Relaxed structures: AlP

In AlP, one Al atom in 18 was replaced by Cr or Ru. All runs used one cell of 36 atoms, in which the atoms and the lattice relaxed.

Cr substituting for Al in AlP (P63/mmc), 1 in 18, spin-polarized, relaxed in r2SCAN:
{"group": "R-3m", "cell": {"a": 10.792, "c": 17.06}, "sites": [["Al", "3b", 0, 0, 0.5], ["Al", "6c", 0, 0, 0.1654], ["Al", "6c", 0, 0, 0.3333], ["Al", "18f", 0, 0.3338, 0], ["Al", "18g", 0, 0.3336, 0.5], ["Cr", "3a", 0, 0, 0], ["P", "18h", 0.1099, 0.555, 0.7478], ["P", "18h", 0.1103, 0.2205, 0.7512], ["P", "18h", 0.1109, 0.5554, 0.0835]]}

Cr substituting for Al in AlP (P63/mmc), 1 in 18, spin-polarized, relaxed in PBEsol:
{"group": "R-3m", "cell": {"a": 10.741, "c": 17.054}, "sites": [["Al", "3b", 0, 0, 0.5], ["Al", "6c", 0, 0, 0.1641], ["Al", "6c", 0, 0, 0.3332], ["Al", "18f", 0, 0.3349, 0], ["Al", "18g", 0, 0.3339, 0.5], ["Cr", "3a", 0, 0, 0], ["P", "18h", 0.1099, 0.2198, 0.7515], ["P", "18h", 0.1107, 0.5554, 0.0839], ["P", "18h", 0.1108, 0.5554, 0.7462]]}

Cr substituting for Al in AlP (P63/mmc), 1 in 18, spin-polarized, relaxed in HSE06:
{"group": "R-3m", "cell": {"a": 10.755, "c": 17.079}, "sites": [["Al", "3b", 0, 0, 0.5], ["Al", "6c", 0, 0, 0.1656], ["Al", "6c", 0, 0, 0.3333], ["Al", "18f", 0, 0.3337, 0], ["Al", "18g", 0, 0.3336, 0.5], ["Cr", "3a", 0, 0, 0], ["P", "18h", 0.1097, 0.5548, 0.748], ["P", "18h", 0.1103, 0.2206, 0.7512], ["P", "18h", 0.1109, 0.5555, 0.0834]]}

Ru substituting for Al in AlP (P63/mmc), 1 in 18, relaxed in r2SCAN:
{"group": "R-3m", "cell": {"a": 10.847, "c": 16.833}, "sites": [["Al", "3b", 0, 0, 0.5], ["Al", "6c", 0, 0, 0.1581], ["Al", "6c", 0, 0, 0.3307], ["Al", "18f", 0, 0.3376, 0], ["Al", "18g", 0, 0.334, 0.5], ["P", "18h", 0.107, 0.5535, 0.7417], ["P", "18h", 0.1082, 0.2165, 0.7549], ["P", "18h", 0.1109, 0.2218, 0.4174], ["Ru", "3a", 0, 0, 0]]}

Ru substituting for Al in AlP (P63/mmc), 1 in 18, relaxed in PBEsol:
{"group": "R-3m", "cell": {"a": 10.801, "c": 16.85}, "sites": [["Al", "3b", 0, 0, 0.5], ["Al", "6c", 0, 0, 0.1583], ["Al", "6c", 0, 0, 0.3314], ["Al", "18f", 0, 0.3388, 0], ["Al", "18g", 0, 0.3344, 0.5], ["P", "18h", 0.1077, 0.5539, 0.7409], ["P", "18h", 0.1082, 0.2164, 0.7545], ["P", "18h", 0.111, 0.2219, 0.418], ["Ru", "3a", 0, 0, 0]]}

Ru substituting for Al in AlP (P63/mmc), 1 in 18, relaxed in HSE06:
{"group": "R-3m", "cell": {"a": 10.818, "c": 16.812}, "sites": [["Al", "3b", 0, 0, 0.5], ["Al", "6c", 0, 0, 0.1574], ["Al", "6c", 0, 0, 0.3305], ["Al", "18f", 0, 0.3381, 0], ["Al", "18g", 0, 0.3341, 0.5], ["P", "18h", 0.1067, 0.5534, 0.7409], ["P", "18h", 0.108, 0.2159, 0.7554], ["P", "18h", 0.1109, 0.2217, 0.4175], ["Ru", "3a", 0, 0, 0]]}
